Relaxed structures: BeTi on amorphous Al2O3

The learned potential PET-MAD made the oxide and the electrode by melting and quenching. DFT then relaxed the atoms toward forces of 0.1 eV/Å.

A periodic stack of oxide and electrode (Al58Be47O87Ti47), relaxed in r2SCAN:
239
Lattice="10.5 0 0 0 10.5 0 0 0 28.0699" pbc="T T T"
Al 1.159 0.101 0.065
Al 3.213 8.948 0.124
Al 2.395 5.956 0.238
O 8.857 2.027 0.531
Al 1.549 2.738 0.569
O 9.015 5.552 0.599
O 0.763 6.528 0.56
Al 8.589 9.982 0.649
O 8.622 8.153 0.716
O 4.454 9.938 0.701
O 3.334 2.314 0.804
O 6.322 6.302 0.767
Al 4.61 1.094 1.029
O 0.215 3.776 1.133
O 1.853 9.147 1.238
O 1.074 1.197 1.505
Al 5.066 5.253 1.538
Al 7.296 7.427 1.671
Al 10.405 5.359 1.843
O 3.451 5.948 1.782
O 8.175 0.222 2.228
Al 8.697 1.931 2.314
O 5.487 1.244 2.532
O 6.575 8.727 2.543
O 7.534 3.146 2.784
O 5.452 4.386 3.031
Al 1.957 9.187 2.97
O 1.084 5.903 3.083
O 7.199 6.495 3.164
Al 6.539 10.386 3.232
Al 0.926 1.035 3.26
O 10.039 2.179 3.412
Al 7.569 4.801 3.44
O 9.327 5.173 3.382
Al 2.779 6.153 3.412
O 0.305 9.791 3.493
O 2.629 0.204 3.586
Al 5.982 2.541 3.709
O 2.611 7.863 3.957
Al 6.345 7.73 4.229
O 7.013 1.204 4.463
Al 10.488 5.933 4.491
O 3.192 4.894 4.557
O 5.687 9.416 4.577
O 5.109 6.597 4.894
O 1.284 1.747 5.005
Al 10.435 2.87 5.031
Al 5.028 4.735 4.958
O 6.966 4.454 5.076
Al 10.414 9.268 5.136
O 4.889 2.922 5.165
O 0.156 7.511 5.248
Al 2.454 0.505 5.334
O 0.538 4.52 5.438
O 7.547 7.64 5.629
Al 2.292 8.026 5.8
O 9.048 10.162 5.833
O 8.981 2.557 5.934
O 1.491 9.619 5.938
Al 7.765 1.107 6.045
Al 2.274 4.697 6.118
O 3.914 0.747 6.25
Al 5.067 9.873 6.151
O 3.924 8.546 6.435
Al 7.729 3.714 6.467
O 2.612 6.455 6.537
Al 4.489 6.81 6.624
Al 7.934 9.059 6.623
O 6.684 10.25 6.848
Al 4.108 2.505 6.855
O 4.878 5.023 6.91
O 6.935 2.311 7.194
Al 7.526 6.709 7.25
O 8.266 5.122 7.341
O 5.898 7.314 7.643
O 8.57 8.048 7.879
Be 4.862 4.428 8.387
Be 6.164 2.179 8.538
Ti 2.035 3.661 8.867
Be 6.005 7.629 9.132
Ti 2.059 0.999 9.246
Ti 8.846 4.948 9.249
Ti 8.838 7.865 9.791
Ti 9.92 2.097 10.022
Ti 4.213 2.495 10.024
Be 6.408 3.766 10.12
Ti 4.532 10.386 10.132
Be 0.69 6.449 10.436
Ti 3.823 7.382 10.498
Be 4.459 4.928 10.581
Ti 1.534 9.144 10.626
Be 0.291 4.323 10.701
Be 1.695 2.655 10.998
Ti 6.787 6.087 10.974
Ti 6.827 1.353 11.149
Be 9.58 9.943 11.103
Be 2.363 5.099 11.159
Ti 6.422 8.944 11.246
Be 9.287 6 11.348
Ti 8.376 3.72 11.571
Be 2.696 0.741 11.701
Be 0.629 0.814 11.805
Be 10.343 7.774 12.005
Be 1.952 7.181 12.091
Be 8.286 7.641 12.238
Be 9.104 1.408 12.272
Be 4.599 1.211 12.459
Be 0.185 2.841 12.491
Ti 3.74 9.055 12.624
Ti 5.877 3.714 12.825
Ti 4.122 6.081 12.849
Ti 2.883 3.079 13.085
Ti 0.357 5.24 13.059
Be 6.151 0.004 13.33
Ti 8.612 9.733 13.441
Ti 1.048 9.287 13.529
Ti 7.934 5.586 13.616
Ti 6.216 7.988 13.682
Be 7.492 1.697 13.758
Be 3.007 0.594 13.943
Be 8.95 3.285 13.97
Be 9.675 7.425 14.146
Ti 0.186 1.038 14.406
Ti 1.687 6.672 14.675
Be 3.977 7.838 14.749
Be 4.778 9.857 14.859
Ti 5.153 1.909 14.966
Ti 0.597 3.303 15.137
Be 7.108 3.679 15.304
Ti 3.334 4.207 15.287
Ti 5.614 5.809 15.266
Be 7.878 7.539 15.426
Be 2.622 1.724 15.735
Ti 7.089 10.341 15.837
Ti 9.405 5.457 15.91
Ti 9.786 9.408 16.031
Ti 2.398 9.603 15.966
Ti 8.675 1.938 16.24
Be 1.363 5.098 16.554
Ti 3.3 6.748 16.84
Ti 5.723 8.098 16.811
Be 0.568 1.271 16.91
Be 5.415 3.977 16.879
Be 7.311 6.1 17.082
Ti 0.773 7.521 17.213
Ti 4.745 0.105 17.285
Be 6.337 2.165 17.294
Be 3.989 2.403 17.326
Be 1.901 3.069 17.325
Be 8.711 7.636 17.383
Be 7.479 4.053 17.562
Be 3.563 4.377 17.798
Ti 10.077 3.643 17.853
Be 2.445 0.884 17.967
Be 7.719 9.439 18.116
Be 0.791 9.973 18.097
Be 9.28 0.424 18.157
Ti 5.365 5.859 18.571
Ti 2.986 8.882 18.62
Be 6.649 0.754 18.816
Be 7.254 7.487 18.826
Ti 1.738 5.466 18.89
Be 5.748 9.199 19.012
Be 2.813 2.775 19.169
Ti 8.982 5.71 19.158
Ti 5.279 3.132 19.428
Ti 9.74 8.5 19.443
Ti 0.44 1.697 19.518
Ti 8.156 2.841 19.603
Ti 4.157 0.752 19.836
Al 8.366 0.175 20.327
O 5.058 5.199 20.55
O 2.151 5.949 20.714
O 8.403 4.693 20.901
O 9.866 6.916 20.881
O 6.495 3.146 21.05
O 8.814 9.223 21.254
Al 6.698 5.123 21.351
Al 3.64 5.521 21.563
Al 0.761 6.283 21.735
O 6.976 6.953 21.671
Al 9.514 3.594 21.855
Al 8.616 7.63 21.955
O 5.335 9.562 22.412
O 4.197 6.92 22.533
Al 5.668 7.885 22.539
O 0.21 4.757 22.576
Al 6.521 2.824 22.781
O 1.362 7.302 23.022
O 6.207 4.62 23.122
O 2.908 4.867 23.072
O 7.105 1.125 23.295
O 8.459 3.163 23.274
Al 5.525 0.331 23.517
O 4.824 2.042 23.478
O 9.137 7.278 23.645
Al 1.375 4.543 23.9
Al 2.944 6.65 23.919
O 6.444 7.426 24.096
O 2.766 0.48 24.307
Al 3.166 2.135 24.325
Al 8.298 1.843 24.415
O 1.528 2.914 24.529
Al 5.938 5.742 24.45
Al 0.258 7.289 24.556
O 3.239 8.18 24.905
O 1.417 5.934 24.991
O 0.544 9.046 25.032
O 4.344 5.934 25.146
Al 8.014 7.343 25.095
O 9.716 1.067 25.172
Al 2.254 9.611 25.183
O 5.503 0.082 25.315
O 8.081 9.151 25.511
O 7.165 2.144 25.76
Al 0.373 2.361 25.815
O 3.984 2.707 25.835
O 7.09 5.815 25.843
Al 9.691 9.87 25.826
Al 5.447 1.736 25.9
O 9.572 7.122 26.126
Al 4.306 7.413 26.101
O 9.898 3.636 26.372
Al 6.564 9.59 26.363
O 5.697 8.179 26.722
O 2.33 9.849 26.947
O 1.223 1.709 27.182
Al 6.634 5.222 27.445
Al 3.855 3.349 27.497
O 7.349 0.092 27.607
Al 7.354 1.994 27.6
O 3.289 7.281 27.556
O 10.038 10.001 27.607
O 5.516 1.876 27.704
O 7.483 3.774 27.76
O 2.354 4.282 27.759
O 4.989 4.589 27.929
Al 9.719 6.979 27.86
Al 9.277 3.806 27.987

A periodic stack of oxide and electrode (Al58Be47O87Ti47), relaxed in r2SCAN:
239
Lattice="10.5 0 0 0 10.5 0 0 0 26.8878" pbc="T T T"
O 9.925 0.786 0.03
O 7.153 2.367 0.198
O 6.796 7.438 0.344
O 2.251 9.619 0.342
O 2.368 1.547 0.596
Al 2.122 7.692 0.692
Al 0.387 9.833 0.709
Al 8.272 1.087 0.804
O 4.023 7.678 0.837
Al 6.912 4.098 1.088
O 5.105 3.447 1.182
O 0.199 3.023 1.374
O 0.451 8.159 1.377
Al 1.395 4.481 1.454
O 2.132 6.221 1.738
Al 2.534 0.397 2.009
O 10.369 5.267 2.133
Al 7.102 7.165 2.098
O 6.564 5.507 2.218
O 0.808 0.192 2.346
O 8.539 0.63 2.423
O 7.896 3.494 2.42
Al 10.424 6.982 2.55
Al 9.624 3.72 2.612
Al 4.284 7.907 2.553
Al 4.122 3.227 2.662
O 2.602 4.096 2.791
O 5.989 8.391 2.865
O 3.617 1.491 3.014
O 8.673 7.295 2.955
O 3.236 9.237 3.123
Al 9.97 0.828 3.393
Al 2.335 5.726 3.563
Al 7.045 4.421 3.804
O 3.921 6.603 3.775
O 10.067 2.582 3.926
O 1.034 7.001 3.917
O 5.292 3.713 4.013
O 8.834 4.916 4.35
Al 6.164 9.325 4.446
O 6.684 6.094 4.701
Al 8.347 6.75 4.692
O 5.608 0.553 4.801
Al 3.856 1.238 4.761
Al 3.135 8.869 4.92
O 9.932 10.429 4.862
O 7.577 2.879 5.191
Al 5.082 6.619 5.18
O 7.627 8.624 5.191
Al 9.245 3.432 5.282
O 1.747 5.064 5.286
O 4.878 8.415 5.294
O 3.25 2.814 5.426
O 2.904 0 5.562
Al 4.723 3.719 5.744
Al 0.952 6.645 5.684
O 9.697 6.973 5.824
Al 6.676 1.582 5.931
Al 8.846 9.757 5.95
O 2.309 7.79 6.033
O 4.703 5.357 6.351
Al 1.829 3.634 6.473
O 10.434 3.241 6.588
O 7.54 0.274 6.706
O 5.48 2.535 6.825
Al 2.189 0.12 7.251
O 1.875 1.902 7.338
Al 0.019 1.639 7.633
O 8.999 8.964 7.562
Ti 9.104 6.864 7.688
Ti 6.877 8.622 7.69
Ti 2.543 7.826 8.018
Ti 5.193 5.734 8.29
Be 7.74 4.854 8.356
Ti 8.245 0.207 8.73
Ti 10.148 4.266 8.73
Be 2.228 5.077 8.737
Ti 0.193 9.407 8.718
Ti 5.564 2.707 8.87
Be 4.845 8.06 9.033
Be 0.57 6.801 9.053
Be 8.074 2.708 9.25
Be 5.032 10.243 9.151
Ti 2.2 2.513 9.261
Be 7.193 6.809 9.366
Be 2.836 10.006 9.369
Be 10.012 1.761 9.818
Be 3.461 6.595 9.914
Be 8.701 8.245 9.885
Be 9.287 6.181 10.034
Be 1.751 8.199 10.32
Be 6.701 1.095 10.362
Ti 6.569 8.956 10.524
Ti 7.097 4.675 10.649
Ti 4.117 4.264 10.668
Be 5.494 6.624 10.861
Ti 4.039 1.124 11.014
Ti 1.211 0.417 11.093
Be 0.476 3.243 11.054
Ti 1.474 5.74 11.106
Be 10.352 7.891 11.222
Ti 3.883 8.778 11.185
Be 5.893 2.71 11.461
Ti 8.858 10.153 11.49
Be 9.627 4.845 11.623
Ti 8.539 2.465 11.705
Be 2.256 2.827 12.123
Be 3.654 6.413 12.087
Ti 8.035 6.889 12.101
Ti 6.186 0.093 12.607
Be 5.687 7.868 12.721
Be 0.748 4.331 12.927
Be 4.256 2.693 12.994
Ti 1.687 8.471 12.997
Be 3.231 4.604 13.114
Ti 5.701 4.998 13.069
Be 10.37 6.471 13.14
Be 0.115 10.455 13.213
Be 9.693 8.585 13.346
Be 7.588 8.767 13.409
Be 4.215 9.433 13.42
Ti 2.447 0.71 13.562
Ti 6.729 2.411 13.751
Be 1.885 6.012 13.776
Ti 10.254 2.251 13.874
Ti 8.427 4.644 13.855
Be 4.72 0.921 14.391
Be 6.662 6.841 14.444
Ti 4.055 7.11 14.367
Ti 8.491 0.12 14.599
Ti 1.969 3.361 14.922
Be 0.219 5.114 14.87
Ti 5.976 9.177 15.153
Ti 8.88 7.345 15.294
Ti 4.695 3.288 15.402
Ti 3.233 9.279 15.628
Ti 0.7 10.36 15.562
Be 8.306 2.654 15.718
Ti 1.248 7.254 15.876
Ti 6.617 4.811 16.237
Ti 6.266 1.203 16.343
Ti 3.365 5.412 16.31
Ti 3.22 1.233 16.423
Be 5.523 7.149 16.547
Ti 9.174 4.917 16.702
Ti 0.226 2.455 16.806
Be 1.036 4.795 16.941
Be 7.564 9.678 16.907
Be 8.846 0.831 16.993
Be 9.602 9.117 17.035
Be 3.551 7.559 17.306
Be 2.685 3.391 17.434
Be 10.155 7.039 17.653
Be 8.022 2.848 17.896
Ti 1.662 9.106 17.908
Ti 7.614 7.376 17.965
Ti 5.043 9.418 17.988
Ti 5.223 2.841 18.264
Be 7.178 0.853 18.464
Ti 5.033 5.72 18.547
Ti 1.969 6.24 18.486
Be 7.479 4.965 18.56
Be 9.72 4.097 18.939
Al 2.678 1.101 18.958
O 1.832 10.086 19.582
O 7.646 8.189 19.774
O 4.403 1.615 19.928
O 7.268 0.517 20.016
O 4.936 9.451 20.098
Al 8.662 2.071 20.219
O 4.64 4.16 20.169
O 9.712 0.624 20.402
O 1.991 2.05 20.357
O 9.935 3.488 20.38
Al 8.479 9.665 20.386
Al 5.583 0.5 20.616
Al 7.339 6.591 20.571
Al 3.525 2.892 20.83
O 5.406 6.695 20.77
Al 0.597 10.139 20.796
O 10.035 8.703 20.974
Al 0.916 3.12 21.201
Al 4.439 8.152 21.184
Al 5.423 5.057 21.441
O 2.256 4.273 21.482
O 7.15 4.871 21.465
O 2.757 7.978 21.547
O 8.18 2.262 22.041
O 8.046 9.705 22.221
O 5.853 0.977 22.261
O 7.875 7.162 22.279
Al 9.226 8.305 22.51
O 1.144 10.211 22.517
O 3.853 2.633 22.617
Al 8.126 3.954 22.591
Al 1.713 8.486 22.831
O 5.24 8.518 22.835
O 0.673 2.47 22.865
Al 7.63 0.778 23.008
Al 3.156 4.219 22.989
O 4.71 5.069 23.065
O 9.573 4.593 23.383
O 0.156 7.784 23.458
Al 6.777 7.864 23.503
Al 0.524 0.894 23.717
Al 4.967 1.64 23.708
Al 0.452 3.772 24.043
O 9.294 0.527 24.082
O 7.27 4.078 24.147
Al 4.159 9.162 24.109
O 2.013 4.647 24.223
O 2.631 8.469 24.274
O 3.853 0.383 24.411
O 6.536 0.79 24.507
Al 5.655 4.803 24.648
O 6.397 6.556 24.719
O 8.021 8.484 24.681
O 5.003 3.055 25.061
O 1.432 1.258 25.203
Al 8.736 4.476 25.218
Al 0.201 7.432 25.227
O 10.123 3.342 25.539
O 9.389 6.248 25.509
O 5.218 8.803 25.496
Al 8.934 9.961 25.473
Al 2.6 5.313 25.804
O 4.353 5.699 25.788
Al 7.77 6.837 25.875
Al 6.066 10.315 25.912
O 10.309 8.984 25.976
Al 2.92 0.56 26.078
O 1.653 6.805 26.057
Al 5.141 7.242 26.396
O 7.529 4.972 26.521
O 4.785 0.736 26.748
Al 0.757 2.291 26.729
Al 5.401 2.385 26.684
O 7.627 10.214 26.696
O 1.96 4.036 26.753

A periodic stack of oxide and electrode (Al58Be47O87Ti47), relaxed in r2SCAN:
239
Lattice="10.5 0 0 0 10.5 0 0 0 27.4475" pbc="T T T"
O 8.761 8.653 0.13
O 1.004 0.984 0.306
O 6.539 0.35 0.378
O 8.774 2.209 0.588
O 6.22 7.736 0.567
Al 6.955 6.178 0.809
Al 9.854 7.428 0.835
Al 7.119 9.201 0.78
Al 2.579 1.653 1.219
Al 3.84 6.278 1.19
Al 10.341 1.843 1.342
O 5.416 5.331 1.424
Al 2.327 8.973 1.425
O 0.861 7.889 1.747
Al 7.605 1.257 1.774
O 3.687 3.057 1.775
O 8.521 6.582 1.752
O 3.603 7.871 2.122
O 2.605 0.076 2.193
O 6.521 2.526 2.229
O 1.242 2.643 2.171
O 2.56 5.457 2.163
Al 5.271 3.692 2.298
O 7.431 9.944 2.437
O 9.398 1.232 2.736
Al 2.547 3.666 3.024
Al 1.441 6.607 2.982
O 10.485 5.754 3.501
Al 8.772 6.26 3.468
Al 2.66 0.452 3.945
Al 4.008 7.998 3.924
O 4.71 4.082 3.981
Al 7.287 9.1 3.973
O 3.202 2.098 4.091
O 5.897 8.014 4.078
Al 10.227 1.545 4.245
O 7.617 5.231 4.207
O 8.667 7.935 4.16
O 2.05 7.644 4.301
O 2.128 4.664 4.528
O 3.768 9.687 4.518
O 1.08 0.471 4.735
O 10.33 3.19 4.817
Al 4.617 2.512 5.145
Al 0.43 4.828 5.115
O 4.235 6.579 5.061
O 6.434 2.525 5.214
Al 3.722 4.946 5.226
Al 7.117 4.222 5.513
O 7.156 10.138 5.477
O 9.348 1.137 5.75
Al 5.875 7.035 5.663
Al 9.18 7.694 5.861
Al 7.579 1.361 5.964
O 9.988 6.154 5.972
Al 1.555 7.944 5.992
O 10.488 8.83 6.135
O 4.371 1.12 6.254
Al 4.059 9.911 6.301
O 4.119 3.723 6.466
O 7.502 7.64 6.467
Al 0.636 0.019 6.556
O 8.292 3.452 6.576
O 6.214 5.444 6.577
O 5.123 8.487 6.62
Al 10.003 2.798 6.681
O 2.356 9.406 6.73
O 0.759 4.165 6.882
Al 6.799 9.224 7.087
O 1.831 6.684 7.155
O 7.574 1.247 7.725
Ti 3.908 1.903 8.033
Ti 0.12 5.816 8.008
Al 2.071 3.841 8.284
Ti 4.93 4.695 8.29
Ti 7.291 6.353 8.297
Be 2.358 9.56 8.426
Ti 7.784 3.189 8.586
Ti 4.777 8.723 8.751
Ti 2.716 6.495 8.869
Ti 6.271 0.601 9.037
Ti 9.243 0.942 8.979
Be 10.158 3.4 9.06
Ti 1.361 1.293 9.221
Be 7.108 8.681 9.418
Be 9.237 7.821 9.451
Be 0.35 9.291 9.758
Be 3.717 0.319 9.865
Be 5.575 2.892 9.867
Be 6.617 4.738 10.096
Be 1.013 4.701 10.177
Ti 8.985 5.317 10.249
Be 0.669 6.923 10.197
Ti 5.423 6.825 10.532
Be 7.41 1.742 10.807
Ti 2.594 8.682 10.816
Ti 3.006 2.755 10.867
Be 4.702 4.543 11.013
Be 7.866 7.478 10.963
Ti 8.492 9.928 11.088
Ti 9.963 2.672 11.208
Ti 5.441 9.472 11.192
Be 5.238 1.436 11.335
Ti 2.79 6.004 11.65
Ti 0.645 0.273 11.819
Be 0.228 5.591 11.938
Be 7.202 5.753 11.933
Be 3.343 0.414 12.034
Ti 10.426 8.25 12.146
Be 1.313 3.94 12.42
Ti 6.595 3.484 12.465
Be 8.411 1.599 12.67
Be 6.714 0.457 12.802
Be 8.975 6.398 12.81
Be 4.296 7.754 12.787
Be 5.331 5.803 12.945
Ti 6.794 8.046 13.108
Ti 3.514 4.105 13.44
Be 4.827 9.896 13.445
Be 8.633 10.156 13.615
Ti 9.42 3.959 13.729
Ti 2.45 9.222 13.681
Ti 1.929 1.777 13.757
Ti 4.809 1.786 13.811
Ti 1.307 6.631 13.866
Be 9.979 1.459 14.009
Be 7.356 5.748 14.009
Be 0.213 9.936 14.148
Be 3.995 6.48 14.565
Be 1.3 3.997 14.693
Ti 8.838 7.826 14.845
Be 4.622 8.478 14.933
Ti 7.567 2.084 14.971
Ti 5.582 4.24 15.059
Ti 6.645 9.798 15.257
Be 3.908 10.463 15.445
Be 2.599 5.328 15.641
Be 0.63 8.389 15.563
Be 9.3 10.453 15.72
Ti 3.404 2.768 16.045
Ti 0.018 5.808 15.985
Ti 6.343 7.067 16.027
Ti 8.045 4.63 16.097
Ti 10.239 2.704 16.167
Be 5.504 1.211 16.29
Ti 1.462 0.031 16.435
Ti 2.783 7.9 16.543
Be 7.662 0.729 16.961
Be 1.63 4.134 17.093
Be 5.903 3.103 17.218
Ti 4.302 5.354 17.224
Be 8.662 6.554 17.344
Be 3.764 0.773 17.462
Ti 8.067 8.834 17.47
Ti 5.074 9.126 17.593
Be 1.654 2.069 17.704
Be 8.021 2.718 17.742
Be 1.716 6.115 17.719
Ti 9.8 0.868 18.075
Ti 0.292 8.43 18.159
Ti 9.733 4.494 18.257
Ti 6.954 5.128 18.591
Ti 6.073 1.028 18.664
Be 2.839 9.868 18.767
Be 3.238 7.201 18.912
Be 8.659 6.766 19.367
Al 8.385 9.981 19.842
O 9.744 0.774 20.124
Al 8.378 2.417 20.061
O 0.51 8.936 20.157
O 7.202 6.394 20.332
O 2.775 10.345 20.443
O 3.361 6.761 20.472
O 7.325 0.861 20.587
O 4.952 1.527 20.632
O 9.696 6.429 20.569
Al 0.903 0.15 20.721
O 7.05 3.798 20.698
O 1.467 1.995 20.841
Al 3.593 8.636 20.772
O 5.417 9.032 20.935
Al 3.19 1.7 21.041
O 9.525 3.57 20.97
O 3.743 3.737 21.012
Al 8.415 5.082 21.024
Al 5.454 3.228 21.15
Al 6.799 7.892 21.17
Al 9.989 8.033 21.236
O 8.352 8.824 21.337
Al 5.905 0.19 21.397
Al 3.047 5.316 21.508
Al 0.604 3.27 21.692
O 1.295 4.947 21.976
O 3.238 8.351 22.547
O 0.952 10.286 22.512
O 0.349 7.643 22.748
O 8.703 5.63 22.773
O 3.233 1.468 22.851
O 5.609 3.022 22.903
O 6.306 7.43 22.855
O 4.037 5.647 23.046
Al 0.039 5.915 22.958
O 5.709 0.203 23.094
O 0.577 2.652 23.344
Al 4.521 7.368 23.369
Al 1.653 8.742 23.485
Al 1.657 1.024 23.631
Al 4.758 1.669 23.816
Al 5.055 4.378 23.949
Al 7.454 6.41 23.863
O 0.279 5.335 24.617
O 6.306 5.352 24.554
Al 5.828 9.758 24.634
O 2.204 10.025 24.656
O 4.097 3.161 24.815
O 2.039 7.389 24.868
O 4.662 8.343 24.896
Al 0.474 3.438 24.978
O 8.607 7.007 25.113
O 7.369 9.419 25.208
O 5.064 0.686 25.329
O 1.507 1.788 25.361
O 10.338 9.623 25.646
Al 8.848 8.774 25.748
O 9.393 3.689 25.789
Al 2.899 2.777 25.996
Al 9.296 5.548 25.963
Al 1.587 6.007 25.992
Al 3.199 8.183 25.952
O 1.84 4.189 26.094
Al 1.259 10.47 26.204
O 6.416 2.818 26.571
Al 5.479 1.425 26.872
Al 7.998 3.342 26.887
O 0.051 6.363 27
O 3.136 6.638 27.009
O 7.907 5.146 27.142
O 2.456 9.291 27.141
O 3.641 1.704 27.19

A periodic stack of oxide and electrode (Al58Be47O87Ti47), relaxed in r2SCAN:
239
Lattice="10.5 0 0 0 10.5 0 0 0 26.9057" pbc="T T T"
O 7.796 0.544 0.171
O 4.907 3.266 0.312
Al 4.655 5.14 0.258
Al 7.445 7.01 0.348
O 2.988 5.452 0.864
O 0.394 6.56 1.009
O 3.566 8.633 1.01
O 4.201 0.817 1.092
Al 1.94 7.675 1.062
Al 0.442 2.3 1.169
Al 6.395 3.286 1.22
O 1.041 3.92 1.189
Al 2.625 10.281 1.21
O 6.678 8.304 1.468
Al 8.075 0.87 1.856
O 1.794 1.344 1.903
O 5.938 4.855 1.857
O 8.181 6.569 1.952
Al 5.01 8.291 1.959
O 1.381 9.236 2.054
O 9.551 1.852 2.234
O 6.585 1.848 2.26
Al 1.833 5.151 2.293
Al 9.845 6.364 2.419
Al 5.121 0.871 2.595
O 2.284 6.932 2.758
Al 8.002 8.341 2.842
O 8.318 10.06 2.859
O 5.201 9.695 3.036
O 2.841 3.957 3.227
Al 2.449 2.242 3.295
O 4.85 7.034 3.254
O 9.721 7.886 3.285
O 0.356 5.338 3.433
Al 6 5.647 3.451
Al 0.617 8.831 3.68
Al 10.056 1.255 3.835
O 4.021 1.534 3.804
O 1.005 2.212 4.305
Al 3.165 7.292 4.3
O 7.202 8.137 4.484
O 7.409 5.508 4.563
O 0.18 10.273 4.562
O 5.172 4.648 4.668
Al 5.741 9.138 4.656
Al 3.506 4.356 4.834
O 1.306 7.805 5.048
O 8.863 1.417 5.091
Al 0.787 5.863 5.094
O 2.68 5.821 5.198
O 6.014 0.26 5.285
O 4.113 8.571 5.251
Al 4.603 1.643 5.562
Al 7.874 6.859 5.733
O 3.151 2.914 5.778
Al 7.316 1.3 5.917
O 6.127 2.619 5.875
Al 6.584 4.427 5.892
O 9.707 6.369 5.946
Al 1.353 2.66 6.018
O 0.673 4.29 6.104
Al 9.867 0.244 6.239
O 8.226 4.038 6.749
O 3.872 0.596 6.803
O 0.607 1.345 6.95
O 9.831 9.108 6.901
Al 3.889 9.285 6.904
Al 0.65 7.931 6.967
Al 9.809 4.899 7.16
O 8.229 0.548 7.273
O 2.247 8.801 7.453
Ti 5.982 6.682 8.08
Ti 8.29 9.156 8.319
Ti 7.482 4.353 8.528
Ti 2.91 7.078 8.582
Ti 4.176 1.095 8.693
Ti 1.946 4.148 8.818
Be 5.214 8.996 8.77
Ti 0.938 1.635 8.919
Be 2.241 9.42 8.971
Ti 8.379 1.375 9.069
Be 4.85 4.169 9.114
Be 8.215 6.763 9.133
Be 9.933 3.729 9.417
Ti 0.439 6.345 9.533
Be 6.129 2.364 9.84
Be 6.221 0.004 9.907
Be 6.749 8.221 9.94
Be 4.548 7.5 10.321
Be 2.489 0.371 10.427
Ti 0.044 9.934 10.389
Be 8.943 5.345 10.528
Be 4.091 9.613 10.452
Ti 6.328 5.763 10.561
Ti 3.368 2.784 10.671
Be 8.124 3.423 10.707
Be 8.021 9.995 10.737
Ti 3.335 5.432 10.852
Be 9.824 1.983 10.964
Ti 2.09 7.951 11.106
Ti 0.877 4.096 11.428
Be 7.577 1.57 11.531
Ti 8.616 7.861 11.616
Be 1.191 1.362 11.688
Ti 5.042 1.042 11.947
Ti 5.909 3.49 12.04
Be 10.227 6.17 12.041
Ti 5.791 8.535 12.153
Be 3.793 7.195 12.626
Be 7.145 10.386 12.636
Be 8.85 2.934 12.725
Ti 7.873 5.268 12.743
Be 5.31 5.732 12.748
Be 0.283 8.426 12.798
Ti 2.948 10.081 12.81
Ti 9.624 0.317 12.889
Be 2.541 2.292 12.96
Be 0.376 2.534 13.248
Be 3.685 4.156 13.283
Ti 1.633 6.051 13.438
Be 10.141 4.6 13.736
Be 9.456 6.784 13.976
Be 2.435 8.143 13.996
Be 5.426 10.166 14.097
Ti 7.022 1.744 14.198
Ti 8.302 9.093 14.306
Be 4.145 5.986 14.423
Be 4.494 8.164 14.411
Be 6.141 4.438 14.45
Ti 6.661 6.957 14.558
Ti 4.109 1.883 14.746
Ti 1.29 0.822 14.764
Ti 1.858 3.65 15.071
Be 8.361 5.032 15.169
Ti 9.512 2.682 15.327
Ti 0.474 8.456 15.273
Be 0.02 5.583 15.693
Be 9.701 0.043 15.834
Ti 3.354 9.669 15.918
Ti 2.412 6.58 15.973
Be 8.799 7.225 15.989
Ti 4.403 4.293 16.289
Ti 6.425 9.27 16.312
Be 6.676 5.41 16.412
Be 7.935 0.787 16.49
Be 5.553 1.069 16.566
Ti 7.027 3.092 16.742
Ti 4.746 7.208 16.85
Ti 2.378 1.59 17.07
Be 0.366 3.77 17.192
Be 0.947 9.956 17.19
Be 0.018 7.194 17.259
Be 7.13 7.197 17.286
Ti 8.812 5.23 17.657
Ti 10.085 1.397 17.832
Be 2.4 3.936 17.83
Be 1.112 5.593 17.872
Ti 8.903 9.079 17.893
Ti 2.284 8.085 18.101
Be 3.375 5.755 18.168
Ti 4.758 2.649 18.386
Ti 4.146 0.028 18.518
Ti 6.866 0.853 18.717
Ti 6.097 5.181 18.719
Ti 5.819 8.42 19.034
O 8.019 5.222 19.429
Al 10.417 7.298 19.527
O 10.309 0.914 19.753
Al 1.071 10.136 19.948
O 9.057 8.37 19.993
O 1.426 8.239 20.092
O 2.835 0 20.188
O 7.69 1.945 20.271
O 5.281 3.776 20.341
Al 3.314 1.746 20.498
Al 9.389 1.989 20.764
O 10.096 3.581 20.757
O 0.075 6.018 20.789
Al 8.97 5.016 20.895
O 6.262 7.857 20.853
O 2.522 3.257 21.088
Al 6.633 2.989 21.224
Al 1.162 4.479 21.197
O 2.639 5.663 21.385
Al 2.286 7.37 21.423
Al 7.922 8.24 21.407
Al 3.985 4.463 21.471
O 3.709 8.38 21.744
O 7.638 4.284 21.899
O 1.135 10.374 21.859
O 8.615 6.552 22.138
Al 2.922 10.001 22.139
O 3.756 1.072 22.229
O 5.267 5.695 22.159
O 7.833 9.712 22.252
O 9.309 1.427 22.446
Al 5.145 7.489 22.37
O 6.338 1.893 22.649
Al 7.036 5.729 22.826
O 1.219 7.677 22.778
Al 7.717 0.742 22.939
O 0.36 4.807 22.917
Al 10.337 6.552 22.905
Al 0.264 0.692 23.123
O 4.261 3.701 23.145
Al 4.686 2.012 23.368
O 6.671 7.475 23.38
O 2.806 9.515 23.913
O 0.923 2.121 24.033
Al 4.674 5.173 24.154
O 4.459 6.971 24.17
Al 0.179 3.736 24.297
O 6.593 4.939 24.42
O 10.165 7.239 24.528
Al 1.16 8.499 24.486
O 0.395 10.199 24.584
O 7.797 0.697 24.709
O 9.018 3.336 24.813
O 4.434 1.31 24.997
Al 5.927 7.607 25.064
Al 3.825 10.073 25.187
O 5.43 9.383 25.405
Al 1.197 1.131 25.553
Al 7.901 4.501 25.579
O 3.759 4.758 25.591
O 0.782 4.861 25.564
Al 7.153 9.923 25.839
Al 8.554 1.857 25.933
O 7.537 8.226 25.901
Al 10.499 6.456 26.098
O 1.481 7.787 26.142
O 2.478 0.059 26.323
O 2.291 2.551 26.285
O 8.675 5.871 26.343
Al 2.17 4.343 26.53
O 10.281 1.641 26.558
Al 3.917 1.961 26.607
O 5.816 6.421 26.585
O 7.602 3.218 26.83
